Relaxed structures from a DFT study of the aqueous cleavage of the Si-O bond of Si(OH)3-OSiF3 (a cluster model of SiO2) by water; 3 further explicit waters

They can include metastable forms and fragments. Learned potentials proposed many of the starting structures.

The reactants' complex (3 F, 11 H, 8 O and 2 Si atoms, singlet), relaxed in B3LYP-D4 in a continuum of water:
24
pbc="F F F"
O -2.508 0.141 -0.937
Si -0.907 0.355 -1.005
O -0.31 1.318 0.178
O -0.537 0.959 -2.454
O -0.165 -1.122 -0.814
Si 0.959 -2.037 -0.194
F 1.451 -1.535 1.227
F 2.246 -2.124 -1.115
F 0.441 -3.522 -0.003
O 2.466 1.641 -0.152
O -3.252 -0.704 1.492
O -1.019 0.507 2.658
O 2.104 1.09 -2.815
H -2.873 -0.2 -0.072
H -0.524 1.081 1.119
H 0.435 1.022 -2.679
H 1.518 1.566 0.094
H 2.921 0.977 0.389
H -3.206 -1.669 1.582
H -2.502 -0.359 2.028
H -1.217 1.206 3.303
H -0.356 -0.056 3.09
H 2.373 1.245 -1.875
H 2.464 0.219 -3.043

The products' complex (3 F, 11 H, 8 O and 2 Si atoms, singlet), relaxed in B3LYP-D4 in a continuum of water:
24
pbc="F F F"
O 0.294 -1.542 1.236
Si -0.274 -0.315 2.126
O -1.816 -0.027 1.595
O 0.651 1.027 2.046
O 1.632 1.162 -0.532
Si 2.751 0.117 -0.925
F 2.223 -1.095 -1.811
F 3.948 0.752 -1.757
F 3.41 -0.507 0.376
O -0.598 -2.088 -1.211
O -2.225 0.126 -1.128
O -0.31 1.823 -1.963
O -0.252 -0.671 3.723
H -0.049 -1.745 0.319
H -2.326 0.665 2.045
H 1.026 1.23 1.162
H -1.084 1.265 -1.681
H -1.227 -1.343 -1.356
H -3.154 0.186 -1.398
H 0.138 -1.921 -1.82
H -0.573 2.743 -1.803
H 0.829 1.455 -1.14
H -0.793 -1.409 4.039
H -2.218 0.113 -0.142

An intermediate (3 F, 11 H, 8 O and 2 Si atoms, singlet), relaxed in B3LYP-D4 in a continuum of water:
24
pbc="F F F"
O 1.669 0.693 -0.914
Si 0.045 0.52 -0.609
O -0.957 1.834 -0.413
O -0.556 -1.011 -0.285
O -0.386 0.42 -2.321
Si -1.253 1.264 -3.321
F -1.155 0.664 -4.794
F -0.813 2.789 -3.464
F -2.811 1.297 -2.991
O -1.383 0.127 2.951
O 0.521 0.642 1.204
O 2.488 -0.871 2.009
O 1.051 -2.905 0.928
H 1.895 0.673 -1.855
H -0.943 2.278 0.447
H -0.972 -1.432 -1.053
H -1.782 0.93 3.321
H -2.121 -0.348 2.536
H 1.33 0.109 1.501
H -0.211 0.454 1.867
H 2.089 -1.711 1.661
H 3.308 -0.747 1.505
H 0.529 -3.393 1.582
H 0.417 -2.275 0.508

An intermediate (3 F, 11 H, 8 O and 2 Si atoms, singlet), relaxed in B3LYP-D4 in a continuum of water:
24
pbc="F F F"
O 0.035 -1.238 0.666
Si -0.853 -0.065 -0.149
O -0.574 1.026 1.228
O -2.522 0.019 -0.002
O -1.098 -1.21 -1.531
Si -2.362 -1.853 -2.198
F -3.39 -0.826 -2.857
F -3.244 -2.779 -1.243
F -1.934 -2.813 -3.401
O -0.051 1.001 -1.184
O 2.446 1.911 -0.529
O 2.151 -1.044 2.374
O 1.77 1.471 1.927
H 0.099 -2.068 0.172
H -1.005 1.889 1.138
H -2.852 0.52 0.757
H 1.548 1.643 -0.853
H -0.047 0.701 -2.106
H 2.548 2.842 -0.783
H 2.18 1.704 1.024
H 1.395 -1.221 1.757
H 2.926 -1.453 1.959
H 2.091 0.535 2.163
H 0.742 1.309 1.671
